Relaxed structures from a DFT study of an ordered monolayer of the phosphonic acid C12H27O3P (R-PO(OH)2 → RPO3H* + ½ H2, R = dodecyl) on bare Mo(110)

They can include metastable forms, forms that only their symmetry keeps from distorting, and reference structures, such as a clean host or a free molecule. Many lattices were held, and may come from another functional. Learned potentials proposed many of the starting structures, and made any amorphous part.

A slab (12 C, 26 H, 12 Mo, 3 O and 1 P atoms), relaxed in rev-vdW-DF2 with the first 6 atoms held:
54
Lattice="0.9076 5.1342 0 -3.6304 2.5671 0 0 0 42" pbc="T T F"
Mo -1.815 1.284 1
Mo -2.723 3.851 1
Mo 0 3.851 1
Mo 0 0 3.223
Mo -0.908 2.567 3.223
Mo -1.815 5.134 3.223
Mo -1.813 1.287 5.446
Mo -2.723 3.849 5.438
Mo 0.001 3.851 5.458
Mo -0.904 2.567 7.599
Mo -1.812 5.127 7.601
Mo 0.897 5.134 7.651
O 0.866 4.959 9.839
O -1.951 5.087 9.807
O -0.784 2.899 9.964
H -1.493 3.639 10.038
P -2.964 6.101 10.336
C -2.911 6.056 12.139
H -0.746 6.235 12.179
H -3.033 4.991 12.411
H -0.167 4.018 12.532
H -2.506 2.585 12.598
C -1.618 6.622 12.739
C -1.494 6.272 14.224
H -0.247 1.301 14.346
H -1.526 5.169 14.336
H -1.107 2.773 14.814
H -2.383 6.649 14.767
C -1.136 1.668 14.894
C -1.027 1.259 16.363
H -0.147 5.287 16.435
H -2.503 4 16.501
H -1.921 1.615 16.912
H 0.252 2.883 17.005
C 0.232 1.776 17.057
C -3.291 3.901 18.516
H -3.306 2.793 18.564
H -1.138 4.09 18.669
H -0.56 1.669 19.068
C -2.04 4.419 19.224
H -2.029 5.527 19.184
H -1.942 2.854 20.715
C -1.938 3.962 20.679
H 0.212 4.171 20.85
H -2.844 4.283 21.227
C -0.697 4.486 21.4
H -0.696 5.594 21.369
H -0.584 2.916 22.879
C -0.596 4.022 22.854
H -2.067 6.836 23.052
H -1.509 4.326 23.398
H -0.287 0.536 23.602
C 0.638 4.568 23.571
H 0.701 4.205 24.608

A slab (12 C, 26 H, 12 Mo, 3 O and 1 P atoms), relaxed in rev-vdW-DF2 with the first 6 atoms held:
54
Lattice="0.9076 5.1342 0 -3.6304 2.5671 0 0 0 42" pbc="T T F"
Mo -1.815 1.284 1
Mo -2.723 3.851 1
Mo 0 3.851 1
Mo 0 0 3.223
Mo -0.908 2.567 3.223
Mo -1.815 5.134 3.223
Mo -0.908 6.416 5.424
Mo -2.724 3.85 5.463
Mo 0 3.851 5.464
Mo 0.905 5.126 7.533
Mo -0.901 2.546 7.65
Mo -1.819 5.151 7.676
O -1.043 2.59 9.808
O -1.571 5.101 9.794
H -0.19 1.515 10.52
P -1.642 3.789 10.582
O -3.141 3.464 10.983
H 0.344 4.015 11.772
C -0.702 3.908 12.106
H -1.122 6.003 12.466
H -0.786 2.933 12.621
C -1.07 5.062 13.044
H -2.077 4.899 13.472
H 0.042 0.272 13.702
C -0.036 5.204 14.163
H -1.404 2.13 14.664
H 0.067 4.234 14.689
C -1.263 1.161 15.183
H -2.84 4.102 15.749
H -1.325 6.076 15.672
C -0.175 1.31 16.247
H -0.028 0.337 16.756
H -0.616 3.362 16.786
C -0.467 2.387 17.291
H -1.428 2.162 17.793
H -2.035 5.317 17.837
C -2.995 5.089 18.341
H -2.844 4.112 18.841
H 0.205 4.571 18.9
C 0.353 3.591 19.397
H -0.607 3.364 19.899
H -1.213 6.511 19.937
C -2.171 6.282 20.444
H -2.02 5.301 20.935
H 0.099 0.62 21.015
C -2.445 7.345 21.508
H -1.283 2.601 21.986
H 0.245 4.535 22.039
C -2.219 2.359 22.524
H -1.131 6.518 23.013
H -2.668 4.41 23.128
C -2.49 3.422 23.587
H -3.383 3.171 24.183
H -1.641 3.523 24.283

A slab (12 C, 26 H, 12 Mo, 3 O and 1 P atoms), relaxed in rev-vdW-DF2 with the first 6 atoms held:
54
Lattice="0.9076 5.1342 0 -3.6304 2.5671 0 0 0 42" pbc="T T F"
Mo -1.815 1.284 1
Mo -2.723 3.851 1
Mo 0 3.851 1
Mo 0 0 3.223
Mo -0.908 2.567 3.223
Mo -1.815 5.134 3.223
Mo -0.001 3.847 5.445
Mo -2.723 3.852 5.439
Mo -0.91 6.417 5.457
Mo -0.004 0.008 7.602
Mo -0.913 2.566 7.6
Mo -1.804 5.134 7.649
O -3.487 2.619 9.816
O -1.784 5.309 9.837
O -1.033 2.226 9.947
H -0.319 1.492 10.031
P -1.573 6.731 10.34
C -1.619 6.746 12.155
H -1.679 3.606 12.271
H -2.672 6.945 12.427
H -1.386 5.728 12.509
H -0.541 2.314 12.646
C -1.588 2.639 12.8
C -1.855 2.83 14.294
H -2.856 3.284 14.434
H -0.71 4.661 14.452
H -1.903 1.842 14.795
H 0.193 3.204 14.878
C -0.797 3.692 14.983
C -1.08 3.956 16.462
H -0.793 0.621 16.594
H -2.061 4.462 16.564
H -1.185 2.991 16.996
H -2.652 6.851 17.049
C 0 4.798 17.141
C -0.286 5.089 18.613
H 0.012 1.749 18.737
H -1.262 5.606 18.703
H -2.767 2.843 19.207
H -0.404 4.133 19.161
C -0.111 0.796 19.289
C -0.405 1.097 20.759
H -1.379 1.618 20.839
H -2.826 5.455 20.888
H 0.376 5.278 21.309
H -1.98 3.981 21.362
C -2.954 4.503 21.44
C 0.38 2.239 22.909
H -0.592 2.761 22.983
H -2.022 6.604 23.054
H -3.379 3.856 23.46
H -1.192 5.12 23.564
C -2.162 5.643 23.578
H -2.407 5.866 24.628

A slab (24 C, 52 H, 28 Mo, 6 O and 2 P atoms), relaxed in rev-vdW-DF2 with the first 14 atoms held:
112
Lattice="4.538 10.2683 0 -3.6304 2.5671 0 0 0 42" pbc="T T F"
Mo -1.815 1.284 1
Mo -2.723 3.851 1
Mo 0 3.851 1
Mo -0.908 6.418 1
Mo 1.815 6.418 1
Mo 0.908 8.985 1
Mo 3.63 8.985 1
Mo 0 0 3.223
Mo -0.908 2.567 3.223
Mo -1.815 5.134 3.223
Mo 0.908 5.134 3.223
Mo 0 7.701 3.223
Mo 2.723 7.701 3.223
Mo 1.815 10.268 3.223
Mo -1.827 1.293 5.422
Mo -2.737 3.859 5.454
Mo 0.011 3.851 5.461
Mo -0.889 6.413 5.463
Mo 1.838 6.404 5.466
Mo 0.91 8.985 5.475
Mo 3.619 8.99 5.468
Mo 4.463 10.304 7.533
Mo -0.921 2.567 7.623
Mo -1.859 5.086 7.586
Mo 0.032 7.696 7.619
Mo 2.706 7.653 7.636
Mo 0.982 5.038 7.674
Mo 1.77 10.338 7.662
O -1.514 3.871 9.421
O 1.569 7.718 9.538
O 0.882 4.69 9.917
O 1.422 10.263 9.862
P -0.523 4.408 10.495
P 1.739 8.902 10.53
H -1.665 6.343 10.57
H 0.314 11.088 10.564
O 3.193 8.93 11.136
O -1.11 5.706 11.156
H -0.105 2.248 11.274
H -0.378 8.573 11.452
H -2.576 2.717 11.765
C -0.448 3.166 11.789
C 0.622 8.672 11.916
H 1.05 6.567 12.207
C -1.778 2.909 12.506
H 0.345 3.442 12.505
H 0.607 9.612 12.495
C 0.908 7.471 12.823
H 3.096 11.073 12.866
H -2.073 3.812 13.072
H -1.185 7.169 13.204
H 1.849 7.636 13.378
C -1.667 1.714 13.456
H 0.742 11.624 13.638
C -0.254 7.247 13.793
H 0.076 5.124 14.001
H -0.799 1.863 14.129
C 1.619 11.754 14.302
H -0.374 8.137 14.441
H 1.946 9.639 14.635
C -0.113 5.996 14.656
H -2.233 5.622 14.849
H -3.127 2.393 14.903
C 1.746 10.549 15.234
H 0.779 6.084 15.307
C -1.35 5.724 15.512
H 3.254 7.625 15.474
H -1.031 3.596 15.752
H 2.638 10.679 15.879
C 0.519 10.318 16.116
H -1.557 6.604 16.15
C -1.232 4.479 16.389
H 0.873 8.206 16.432
H 0.275 1.535 16.586
H 0.325 11.223 16.722
H -0.347 4.58 17.049
C 0.657 9.107 17.038
C -2.472 4.221 17.245
H 2.168 6.158 17.25
H -2.147 2.099 17.532
H 1.542 9.244 17.691
H 0.951 2.547 17.865
C -0.576 8.851 17.904
C -2.345 2.996 18.15
H -0.223 6.735 18.189
H 3.704 10.32 18.373
H 2.844 7.178 18.521
H -1.455 3.114 18.798
C -0.438 7.627 18.809
C 0.054 0.187 19.022
H 1.075 4.663 19.019
H 1.313 10.913 19.355
H 0.447 7.755 19.463
H -0.151 1.093 19.624
C 1.96 4.791 19.673
H -1.309 5.246 19.941
C 1.096 11.819 19.954
H 2.608 8.88 20.153
H 1.745 5.68 20.296
C -1.521 6.13 20.571
H 1.975 11.962 20.612
H -0.022 3.157 20.825
C 3.486 9.007 20.814
H -0.632 6.26 21.215
H 0.176 9.441 21.156
C 0.883 3.292 21.442
H 3.279 9.91 21.417
C -0.016 10.36 21.734
H 1.012 2.381 22.049
H 0.689 4.131 22.13
H 2.698 7.635 22.324
H 0.82 10.485 22.442

A slab (24 C, 52 H, 28 Mo, 6 O and 2 P atoms), relaxed in rev-vdW-DF2 with the first 14 atoms held:
112
Lattice="4.538 10.2683 0 -3.6304 2.5671 0 0 0 42" pbc="T T F"
Mo -1.815 1.284 1
Mo -2.723 3.851 1
Mo 0 3.851 1
Mo -0.908 6.418 1
Mo 1.815 6.418 1
Mo 0.908 8.985 1
Mo 3.63 8.985 1
Mo 0 0 3.223
Mo -0.908 2.567 3.223
Mo -1.815 5.134 3.223
Mo 0.908 5.134 3.223
Mo 0 7.701 3.223
Mo 2.723 7.701 3.223
Mo 1.815 10.268 3.223
Mo -0.909 6.42 5.443
Mo 2.725 11.548 5.418
Mo -2.727 3.842 5.464
Mo -0.001 3.855 5.469
Mo 1.814 6.416 5.465
Mo 0.905 8.983 5.469
Mo 3.633 8.988 5.464
Mo -3.625 2.573 7.534
Mo 0.894 5.134 7.613
Mo -1.817 5.155 7.6
Mo 2.725 7.713 7.619
Mo 1.829 10.292 7.637
Mo -0.917 2.532 7.693
Mo 0.016 7.713 7.676
O -0.921 2.745 9.835
O -1.722 5.194 9.786
O 2.88 7.76 9.851
O 0.042 7.886 9.851
O 1.706 9.927 10.016
H 1.401 4.007 10.112
O 0.714 4.776 10.102
H 2.394 9.159 10.073
P -0.756 4.163 10.371
P 0.252 9.299 10.378
H 0.421 1.389 11.786
H -2.418 2.417 12.116
C -1.068 4.112 12.145
H 1.671 6.487 12.215
C 0.198 9.285 12.184
C -2.443 3.478 12.426
H -1.025 5.151 12.518
H -1.071 7.558 12.457
H 0.278 10.339 12.51
H -0.26 3.552 12.649
H 1.103 8.766 12.552
C 2.554 6.063 12.728
H 3.189 11.144 13.572
C -2.841 3.596 13.897
H 3.974 9.608 13.959
C -0.575 0.417 14.218
H 0.782 2.098 14.191
H 0.251 6.048 14.192
C 2.399 6.218 14.242
H -2.068 3.121 14.531
H 1.086 4.52 14.484
H 2.422 7.294 14.507
C 1.098 5.597 14.746
H -0.366 8.328 14.762
H 1.43 10.71 15.426
C 3.577 10.85 15.688
H 2.214 9.172 15.805
H -0.958 1.66 15.946
H -1.304 5.583 16.069
C 2.219 10.252 16.053
C 0.844 5.751 16.243
H -0.177 0.124 16.323
H -0.487 4.055 16.403
H 0.852 6.827 16.509
C -0.488 5.132 16.666
H 1.672 5.29 16.816
H 3.348 7.703 17.309
C 1.868 10.431 17.53
H 0.522 8.744 17.688
H 1.869 11.512 17.778
H 0.677 2.53 17.932
C 0.522 9.826 17.927
C -0.807 5.288 18.151
H 2.668 9.985 18.153
H -2.126 3.578 18.292
H -0.819 6.364 18.412
C -2.143 4.657 18.546
H 0.006 4.84 18.755
H 1.674 7.247 19.219
C 0.194 10.015 19.408
H 2.511 5.739 19.601
H 0.18 11.098 19.642
H -0.993 2.032 19.809
C 2.495 6.823 19.831
C -2.479 4.824 20.027
H 1.011 9.587 20.02
H -0.143 0.532 20.193
H 1.124 3.336 20.274
C -0.176 1.614 20.429
H -1.663 4.395 20.639
H 0.016 6.741 21.137
C 2.175 7.019 21.313
H 2.133 8.102 21.534
H 0.903 5.267 21.584
C 0.862 6.359 21.733
H 1.869 11.763 21.696
C -0.518 1.797 21.908
H -0.624 9.185 21.922
H -0.572 2.878 22.136
H 2.768 10.297 22.146
C 2.709 11.387 22.303
H 0.309 1.399 22.524
H 0.635 6.541 22.795
H 2.463 11.558 23.362

A slab (24 C, 52 H, 28 Mo, 6 O and 2 P atoms), relaxed in rev-vdW-DF2 with the first 14 atoms held:
112
Lattice="4.538 10.2683 0 -3.6304 2.5671 0 0 0 42" pbc="T T F"
Mo -1.815 1.284 1
Mo -2.723 3.851 1
Mo 0 3.851 1
Mo -0.908 6.418 1
Mo 1.815 6.418 1
Mo 0.908 8.985 1
Mo 3.63 8.985 1
Mo 0 0 3.223
Mo -0.908 2.567 3.223
Mo -1.815 5.134 3.223
Mo 0.908 5.134 3.223
Mo 0 7.701 3.223
Mo 2.723 7.701 3.223
Mo 1.815 10.268 3.223
Mo -0.016 3.844 5.448
Mo 3.64 8.989 5.421
Mo -2.723 3.856 5.471
Mo -0.912 6.431 5.458
Mo 1.817 6.419 5.471
Mo 0.918 8.975 5.473
Mo 2.722 11.55 5.467
Mo 0.9 5.141 7.535
Mo 1.846 10.234 7.549
Mo -0.927 2.56 7.629
Mo 2.751 7.72 7.589
Mo 0.91 12.823 7.641
Mo -1.864 5.146 7.662
Mo 0.011 7.71 7.764
O 0.54 6.288 9.451
O -0.529 9.108 9.515
O -1.997 5.055 9.879
O -0.902 2.374 9.98
O -3.322 2.765 9.987
H -2.378 2.352 10.085
P 1.811 6.281 10.334
P 0.41 1.752 10.444
H -1.73 6.636 10.536
O 1.898 4.905 11.109
H 1.505 8.473 11.063
C 1.665 7.527 11.613
H 0.151 10.389 11.963
H -0.868 4.373 12.1
H 0.732 7.311 12.164
C 0.602 1.661 12.262
H -3.15 3.165 12.539
H -1.661 5.867 12.565
C 2.867 7.635 12.556
H -0.236 2.209 12.729
C -1.674 4.781 12.735
H 2.554 9.718 13.037
H -0.613 9.243 13.085
C 2.677 8.758 13.577
H 0.762 4.966 13.876
H 1.149 11.586 14.04
H 1.729 8.595 14.126
C -1.334 4.54 14.205
H -1.215 3.457 14.409
H -0.199 6.366 14.365
C -0.045 5.286 14.566
C 3.823 8.876 14.581
H -2.162 4.886 14.855
H -0.994 0.706 15.022
H 0.298 10.487 15.13
H 2.478 5.678 15.611
C 3.626 10.018 15.577
C 0.425 5.116 16.008
H -2.453 2.522 16.104
H 2.655 9.889 16.094
H 0.631 4.047 16.21
H 1.453 7.015 16.153
C 1.673 5.942 16.326
C -3.429 2.434 16.617
H -0.391 5.405 16.701
H -0.05 1.986 16.956
H 1.163 11.768 17.208
H 0.584 8.963 17.387
C 0.016 1.057 17.557
C 2.18 5.751 17.754
H -1.198 7.252 17.913
H 3.138 7.68 17.958
H -0.958 0.97 18.076
H -1.526 3.862 18.066
C -0.236 9.179 18.101
H 1.359 5.976 18.465
C -2.498 3.773 18.588
H 0.835 3.323 18.909
H -2.427 2.847 19.192
H 2.311 9.578 19.197
C 0.94 2.404 19.517
C 0.262 8.959 19.529
H 0.503 7.887 19.67
H 1.244 10.875 19.752
C 1.482 9.803 19.898
H -0.601 5.302 19.974
H -0.017 2.296 20.06
H -0.56 9.179 20.238
C -1.554 5.158 20.521
H 1.704 4.685 20.883
H 4.021 10.238 21.028
H -1.425 4.228 21.108
C 1.961 9.582 21.334
C -1.774 6.331 21.475
H 2.207 8.513 21.473
H -1.606 1.246 21.621
C 3.171 10.44 21.702
H 0.328 6.708 21.931
H 0.914 3.606 22.032
H 1.129 9.794 22.03
C -0.625 6.538 22.46
H 3.507 10.249 22.732
H -0.491 5.653 23.105
H -0.804 7.405 23.115

A slab (12 C, 26 H, 16 Mo, 3 O and 1 P atoms), relaxed in rev-vdW-DF2 with the first 8 atoms held:
58
Lattice="-5.4456 0 0 -0.9076 -5.1342 0 0 0 42" pbc="T T F"
Mo -5.446 -3.851 1
Mo -2.723 -3.851 1
Mo -3.63 -1.284 1
Mo -0.908 -1.284 1
Mo -4.538 -2.567 3.223
Mo -1.815 -2.567 3.223
Mo -2.723 0 3.223
Mo 0 0 3.223
Mo -5.456 -3.862 5.452
Mo -2.716 -3.843 5.455
Mo -3.63 -1.284 5.453
Mo -0.908 -1.28 5.466
Mo -6.345 -5.133 7.639
Mo -3.636 -5.104 7.605
Mo -4.541 -2.594 7.582
Mo -1.809 -2.551 7.636
O -4.868 -1.465 9.499
O -2.322 -1.131 9.475
H -3.08 -3.637 9.958
P -3.555 -1.584 10.313
O -3.283 -3.084 10.785
H -5.623 -4.051 11.089
C -5.691 -4.745 11.944
C -3.685 -0.679 11.862
H -0.332 -0.088 11.875
H -2.697 -0.215 12.029
H -0.995 -2.124 12.617
H -3.821 -1.434 12.656
C -5.543 -3.981 13.262
H -4.512 -3.579 13.317
H -2.122 -3.223 13.414
C -1.086 -2.836 13.46
H -5.63 -4.69 14.109
H -1.734 -0.213 14.223
C -0.863 -2.112 14.79
H -5.266 -1.735 14.83
H -2.868 -1.326 14.998
C -1.825 -0.953 15.041
H -0.945 -2.841 15.619
H -3.384 -3.493 15.812
H -1.465 -5.013 16.426
C -1.598 -0.255 16.381
H -4.515 -4.612 16.577
C -3.474 -4.234 16.631
H -1.686 -0.993 17.201
H -4.136 -1.636 17.422
C -3.261 -3.539 17.974
H -2.222 -3.156 18.029
H -5.275 -2.769 18.155
C -4.236 -2.391 18.227
H -3.35 -4.281 18.79
H -5.846 -4.936 19.041
C -4.041 -1.715 19.585
H -3.002 -1.34 19.655
H -0.617 -0.935 19.822
C -5.022 -0.569 19.828
H -4.144 -2.472 20.384
H -4.845 -0.077 20.798

A slab (12 C, 26 H, 16 Mo, 3 O and 1 P atoms), relaxed in rev-vdW-DF2 with the first 8 atoms held:
58
Lattice="5.4456 0 0 -1.8152 5.1342 0 0 0 42" pbc="T T F"
Mo 0.908 1.284 1
Mo 3.63 1.284 1
Mo 0 3.851 1
Mo 2.723 3.851 1
Mo 0 0 3.223
Mo 2.723 0 3.223
Mo -0.908 2.567 3.223
Mo 1.815 2.567 3.223
Mo 0.912 1.289 5.453
Mo 3.635 1.283 5.463
Mo -0.01 3.852 5.469
Mo 2.72 3.858 5.462
Mo 5.409 0.024 7.588
Mo 1.767 2.513 7.559
Mo -0.893 2.588 7.644
Mo 2.763 0.003 7.666
O 3.855 3.962 9.448
O 1.465 4.943 10.003
H 2.533 1.678 10.178
O 1.91 2.458 10.171
P 2.565 3.94 10.32
H -0.557 2.866 11.533
C 3.172 4.107 12.008
H -1.78 5.097 12.033
C 4.179 3.003 12.371
H 3.645 2.041 12.496
H 2.32 4.141 12.709
H 1.169 2.004 13.161
H 0.073 4.273 13.487
C -0.477 3.324 13.641
C 0.506 2.218 14.025
H -0.053 1.281 14.214
H -1.172 3.51 14.484
H 3.002 1.229 14.782
H 1.917 3.492 15.064
C 1.355 2.555 15.25
C 2.333 1.445 15.639
H 1.77 0.51 15.826
H 0.689 2.772 16.109
H 4.822 0.448 16.421
H 3.741 2.717 16.684
C 3.175 1.783 16.87
C 4.148 0.673 17.272
H 1.766 4.874 17.46
H 2.503 2.004 17.721
H -0.626 4.82 18.067
H 0.102 1.952 18.314
C 4.984 1.018 18.504
C -1.303 5.047 18.914
H 3.581 4.113 19.11
H 4.309 1.242 19.352
H 1.189 4.045 19.717
H 1.906 1.201 19.952
C 1.348 0.266 20.146
C 0.504 4.29 20.546
H -0.036 3.366 20.81
H 0.67 0.489 20.991
H 1.119 4.578 21.414

A slab (12 C, 26 H, 16 Mo, 3 O and 1 P atoms), relaxed in rev-vdW-DF2 with the first 8 atoms held:
58
Lattice="-5.4456 0 0 -0.9076 -5.1342 0 0 0 42" pbc="T T F"
Mo -5.446 -3.851 1
Mo -2.723 -3.851 1
Mo -3.63 -1.284 1
Mo -0.908 -1.284 1
Mo -4.538 -2.567 3.223
Mo -1.815 -2.567 3.223
Mo -2.723 0 3.223
Mo 0 0 3.223
Mo -5.459 -3.856 5.442
Mo -2.754 -3.838 5.466
Mo -3.618 -1.297 5.471
Mo -0.893 -1.292 5.457
Mo -6.343 -5.083 7.533
Mo -3.687 -5.114 7.636
Mo -1.725 -2.531 7.604
Mo -4.553 -2.583 7.728
O -2.12 -1.244 9.417
O -4.44 -2.252 9.849
H -2.03 -3.855 10.013
P -3.046 -1.999 10.431
O -2.315 -3.359 10.843
H -4.888 -4.394 11.185
C -5.024 -5.082 12.038
C -3.105 -1.097 11.977
H -5.143 -0.35 11.951
H -2.081 -0.714 12.136
H -5.732 -2.455 12.717
H -3.3 -1.833 12.777
C -4.855 -4.326 13.358
H -3.814 -3.948 13.415
H -1.42 -3.541 13.513
C -5.825 -3.165 13.56
H -4.957 -5.036 14.202
H -1.021 -0.547 14.313
C -5.599 -2.445 14.89
H -4.556 -2.072 14.935
H -2.157 -1.655 15.089
C -1.114 -1.284 15.134
H -5.687 -3.173 15.719
H -2.673 -3.819 15.896
C -0.891 -0.58 16.472
H -5.295 -0.204 16.52
H -3.808 -4.935 16.658
C -2.767 -4.558 16.715
H -0.982 -1.316 17.294
H -3.429 -1.958 17.503
C -2.558 -3.861 18.059
H -1.519 -3.479 18.116
H -4.572 -3.09 18.232
C -3.533 -2.712 18.308
H -2.65 -4.603 18.875
H -4.236 -0.123 19.119
C -3.341 -2.037 19.666
H -2.303 -1.663 19.74
H -5.363 -1.256 19.897
C -4.322 -0.891 19.906
H -3.447 -2.795 20.465
H -4.149 -0.399 20.877
